Relaxed structures from a DFT study of NH3 adsorbed on fluorinated MgO(111), with 13.1 bridging F per nm²

They can include metastable forms and reference structures, such as a clean host or a free molecule. Learned potentials proposed many of the starting structures, and made any amorphous part.

A slab (F24H3Mg36NO24), relaxed in r2SCAN+rVV10 with the first 24 atoms held:
88
Lattice="10.2758 0 0 -5.1379 8.8991 0 0 0 24" pbc="T T F"
F 3.424 0.003 5
F 8.561 0.003 5
F 0.855 1.486 5
F 5.992 1.486 5
F -1.715 2.969 5
F 3.424 2.969 5
F 0.855 4.452 5
F 5.992 4.452 5
F -1.714 5.936 5
F 3.424 5.936 5
F -4.283 7.419 5
F 0.855 7.419 5
Mg -0.002 0.003 5.961
Mg 5.136 0.003 5.961
Mg 2.567 1.486 5.961
Mg 7.705 1.486 5.961
Mg -0.002 2.969 5.961
Mg 5.136 2.969 5.961
Mg -2.571 4.452 5.961
Mg 2.567 4.452 5.961
Mg -0.002 5.936 5.961
Mg 5.136 5.936 5.961
Mg -2.571 7.419 5.961
Mg 2.567 7.419 5.961
O 1.711 0.002 7.178
O 6.849 0.003 7.175
O -0.859 1.487 7.173
O 4.279 1.485 7.174
O 1.711 2.969 7.175
O 6.849 2.97 7.178
O -0.86 4.452 7.178
O 4.28 4.454 7.178
O -3.427 5.936 7.182
O 1.712 5.936 7.173
O -0.86 7.419 7.178
O 4.281 7.418 7.178
Mg 3.422 0.001 8.386
Mg 8.563 0.004 8.382
Mg 0.853 1.485 8.382
Mg 5.991 1.487 8.382
Mg -1.716 2.971 8.386
Mg 3.425 2.968 8.382
Mg 0.854 4.454 8.382
Mg 5.997 4.461 8.404
Mg -1.725 5.936 8.404
Mg 3.426 5.936 8.385
Mg -4.278 7.41 8.404
Mg 0.854 7.417 8.382
O -0.006 0.011 9.59
O 5.137 0.004 9.596
O 2.567 1.487 9.596
O 7.705 1.485 9.596
O -0.001 2.968 9.596
O 5.132 2.962 9.59
O -2.571 4.452 9.618
O 2.566 4.452 9.596
O 0.007 5.936 9.589
O 5.136 5.936 9.618
O -2.571 7.419 9.618
O 2.566 7.419 9.596
Mg 1.713 0.013 10.801
Mg 6.849 0.003 10.805
Mg -0.857 1.484 10.809
Mg 4.281 1.488 10.809
Mg 1.711 2.969 10.805
Mg 6.85 2.96 10.801
Mg -0.851 4.446 10.801
Mg 4.271 4.449 10.801
Mg 1.709 5.936 10.809
Mg -0.851 7.425 10.801
Mg 4.271 7.422 10.801
Mg -3.427 5.936 10.958
F 3.425 0.006 11.78
F 8.556 0.006 11.775
F 0.855 1.492 11.775
F 5.993 1.479 11.775
F -1.713 2.966 11.78
F 3.418 2.966 11.775
F 0.86 4.449 11.775
F 5.956 4.389 11.769
F -1.641 5.936 11.769
F 3.421 5.936 11.78
F 0.86 7.422 11.775
F -4.32 7.482 11.769
N 6.841 5.94 13.988
H -2.959 5.137 14.383
H 5.896 5.929 14.354
H -2.983 6.764 14.369

A slab (F24H3Mg36NO24), relaxed in r2SCAN+rVV10 with the first 24 atoms held:
88
Lattice="10.2758 0 0 -5.1379 8.8991 0 0 0 24" pbc="T T F"
F 3.424 0.003 5
F 8.561 0.003 5
F 0.855 1.486 5
F 5.992 1.486 5
F -1.715 2.969 5
F 3.424 2.969 5
F 0.855 4.452 5
F 5.992 4.452 5
F -1.714 5.936 5
F 3.424 5.936 5
F -4.283 7.419 5
F 0.855 7.419 5
Mg -0.002 0.003 5.961
Mg 5.136 0.003 5.961
Mg 2.567 1.486 5.961
Mg 7.705 1.486 5.961
Mg -0.002 2.969 5.961
Mg 5.136 2.969 5.961
Mg -2.571 4.452 5.961
Mg 2.567 4.452 5.961
Mg -0.002 5.936 5.961
Mg 5.136 5.936 5.961
Mg -2.571 7.419 5.961
Mg 2.567 7.419 5.961
O 1.709 0.003 7.178
O 6.85 0.004 7.178
O -0.858 1.486 7.182
O 4.281 1.486 7.174
O 1.709 2.969 7.178
O 6.85 2.968 7.178
O -0.858 4.451 7.178
O 4.28 4.452 7.175
O -3.428 5.937 7.173
O 1.71 5.934 7.174
O -0.858 7.419 7.175
O 4.28 7.42 7.178
Mg 3.423 0.005 8.382
Mg 8.566 0.011 8.404
Mg 0.845 1.486 8.405
Mg 5.995 1.486 8.385
Mg -1.709 2.961 8.404
Mg 3.423 2.967 8.382
Mg 0.853 4.45 8.386
Mg 5.994 4.454 8.382
Mg -1.716 5.935 8.382
Mg 3.422 5.937 8.382
Mg -4.285 7.421 8.386
Mg 0.856 7.418 8.382
O -0.002 0.002 9.618
O 5.135 0.003 9.596
O 2.576 1.486 9.59
O 7.704 1.486 9.617
O -0.002 2.97 9.618
O 5.135 2.97 9.597
O -2.575 4.46 9.59
O 2.568 4.453 9.596
O -0.002 5.937 9.596
O 5.136 5.934 9.596
O -2.57 7.418 9.596
O 2.563 7.411 9.59
Mg 6.839 -0.001 10.799
Mg 4.278 1.486 10.81
Mg 1.718 2.975 10.803
Mg 6.839 2.973 10.8
Mg -0.856 4.462 10.802
Mg 4.279 4.453 10.806
Mg -3.426 5.934 10.809
Mg 1.712 5.938 10.809
Mg -0.858 7.419 10.806
Mg 4.282 7.409 10.801
Mg -3.42 8.896 10.803
Mg -0.857 1.487 10.953
F 3.429 -0.001 11.776
F 0.925 1.486 11.768
F 5.991 1.486 11.782
F 3.429 2.973 11.776
F 8.524 3.032 11.768
F 0.856 4.457 11.779
F 5.987 4.455 11.775
F -1.714 5.942 11.775
F 3.424 5.929 11.775
F -4.282 7.416 11.78
F 0.849 7.417 11.775
F 3.386 8.839 11.769
N 9.352 1.472 13.986
H 8.372 1.397 14.235
H 9.822 0.68 14.41
H -0.57 2.303 14.444

A slab (F24H3Mg36NO24), relaxed in r2SCAN+rVV10 with the first 24 atoms held:
88
Lattice="10.2758 0 0 -5.1379 8.8991 0 0 0 24" pbc="T T F"
F 3.424 0.003 5
F 8.561 0.003 5
F 0.855 1.486 5
F 5.992 1.486 5
F -1.715 2.969 5
F 3.424 2.969 5
F 0.855 4.452 5
F 5.992 4.452 5
F -1.714 5.936 5
F 3.424 5.936 5
F -4.283 7.419 5
F 0.855 7.419 5
Mg -0.002 0.003 5.961
Mg 5.136 0.003 5.961
Mg 2.567 1.486 5.961
Mg 7.705 1.486 5.961
Mg -0.002 2.969 5.961
Mg 5.136 2.969 5.961
Mg -2.571 4.452 5.961
Mg 2.567 4.452 5.961
Mg -0.002 5.936 5.961
Mg 5.136 5.936 5.961
Mg -2.571 7.419 5.961
Mg 2.567 7.419 5.961
O 1.711 0.004 7.178
O 6.849 0.003 7.175
O -0.857 1.487 7.178
O 4.278 1.486 7.178
O 1.711 2.969 7.182
O 6.85 2.969 7.173
O -0.857 4.451 7.178
O 4.278 4.452 7.178
O -3.427 5.936 7.175
O 1.711 5.934 7.178
O -0.859 7.42 7.173
O 4.279 7.418 7.173
Mg 3.422 0.005 8.386
Mg 8.563 0.002 8.382
Mg 0.86 1.495 8.405
Mg 5.992 1.488 8.382
Mg -1.712 2.969 8.386
Mg 3.413 2.969 8.405
Mg 0.86 4.444 8.405
Mg 5.992 4.45 8.381
Mg -1.713 5.937 8.381
Mg 3.422 5.933 8.385
Mg 0.853 7.418 8.381
Mg 5.991 7.42 8.382
O 5.137 0.002 9.596
O 2.567 1.486 9.618
O 7.704 1.486 9.596
O -0.003 2.969 9.618
O 5.145 2.969 9.589
O 2.567 4.453 9.618
O 7.704 4.453 9.596
O -0.007 5.944 9.589
O 5.137 5.937 9.596
O -2.571 7.417 9.596
O 2.567 7.42 9.596
O 5.132 8.894 9.589
Mg 6.849 0.003 10.805
Mg 4.287 1.479 10.8
Mg 9.408 1.483 10.801
Mg 6.847 2.969 10.809
Mg -0.868 4.456 10.8
Mg 4.288 4.459 10.8
Mg -3.427 5.936 10.805
Mg 1.713 5.946 10.8
Mg -0.857 7.417 10.809
Mg 4.281 7.421 10.809
Mg -3.425 8.892 10.801
Mg 1.711 2.97 10.962
F 3.425 0 11.78
F 8.555 0 11.775
F 0.817 1.422 11.769
F 5.998 1.483 11.775
F 3.499 2.97 11.769
F 8.558 2.97 11.78
F 0.817 4.518 11.769
F 5.998 4.456 11.775
F -1.721 5.939 11.775
F 3.425 5.938 11.78
F 0.855 7.426 11.775
F 5.993 7.412 11.775
N 1.712 2.978 13.976
H 2.18 3.798 14.345
H 2.185 2.171 14.366
H 0.774 2.981 14.358

A slab (F24H3Mg36NO24), relaxed in r2SCAN+rVV10 with the first 24 atoms held:
88
Lattice="10.2758 0 0 -5.1379 8.8991 0 0 0 24" pbc="T T F"
F 3.424 0.003 5
F 8.561 0.003 5
F 0.855 1.486 5
F 5.992 1.486 5
F -1.715 2.969 5
F 3.424 2.969 5
F 0.855 4.452 5
F 5.992 4.452 5
F -1.714 5.936 5
F 3.424 5.936 5
F -4.283 7.419 5
F 0.855 7.419 5
Mg -0.002 0.003 5.961
Mg 5.136 0.003 5.961
Mg 2.567 1.486 5.961
Mg 7.705 1.486 5.961
Mg -0.002 2.969 5.961
Mg 5.136 2.969 5.961
Mg -2.571 4.452 5.961
Mg 2.567 4.452 5.961
Mg -0.002 5.936 5.961
Mg 5.136 5.936 5.961
Mg -2.571 7.419 5.961
Mg 2.567 7.419 5.961
O 1.711 0.003 7.176
O 6.849 0.004 7.178
O 4.28 1.487 7.178
O 9.417 1.486 7.178
O 1.712 2.969 7.174
O 6.849 2.969 7.181
O -0.86 4.452 7.178
O 4.28 4.451 7.178
O -3.427 5.934 7.178
O 1.711 5.936 7.176
O -0.859 7.418 7.174
O 4.279 7.42 7.175
Mg 3.425 0.002 8.383
Mg 8.56 0.005 8.387
Mg 0.854 1.487 8.384
Mg 5.996 1.492 8.401
Mg 3.425 2.969 8.386
Mg 8.554 2.969 8.401
Mg 5.996 4.446 8.4
Mg 0.854 4.451 8.383
Mg -1.715 5.934 8.386
Mg 3.424 5.936 8.383
Mg 0.853 7.42 8.384
Mg 5.991 7.418 8.383
O -0.001 0.002 9.597
O 2.566 1.486 9.597
O 7.705 1.486 9.614
O 0.005 2.969 9.592
O 5.136 2.97 9.614
O -2.571 4.452 9.614
O 2.566 4.453 9.597
O -0.001 5.936 9.597
O 5.133 5.941 9.592
O -2.571 7.42 9.597
O 2.567 7.417 9.597
O -0.006 8.896 9.592
Mg 1.711 0.003 10.808
Mg -0.853 1.481 10.807
Mg 4.273 1.484 10.806
Mg 1.709 2.969 10.81
Mg -0.853 4.457 10.804
Mg 4.273 4.454 10.803
Mg -3.425 5.943 10.802
Mg 1.711 5.936 10.808
Mg -0.857 7.42 10.811
Mg 4.281 7.417 10.81
Mg 1.712 8.895 10.807
Mg 6.849 2.967 10.921
F 3.419 0 11.776
F 5.964 1.438 11.768
F 0.859 1.483 11.776
F -1.659 2.971 11.77
F 3.419 2.97 11.779
F 0.858 4.455 11.776
F 5.965 4.502 11.771
F -1.713 5.938 11.779
F 3.42 5.937 11.776
F -4.283 7.423 11.776
F 0.854 7.413 11.776
F 3.426 8.897 11.778
N 6.84 3.031 14.132
H 6.263 3.83 14.367
H 7.766 3.225 14.495
H 6.478 2.243 14.655
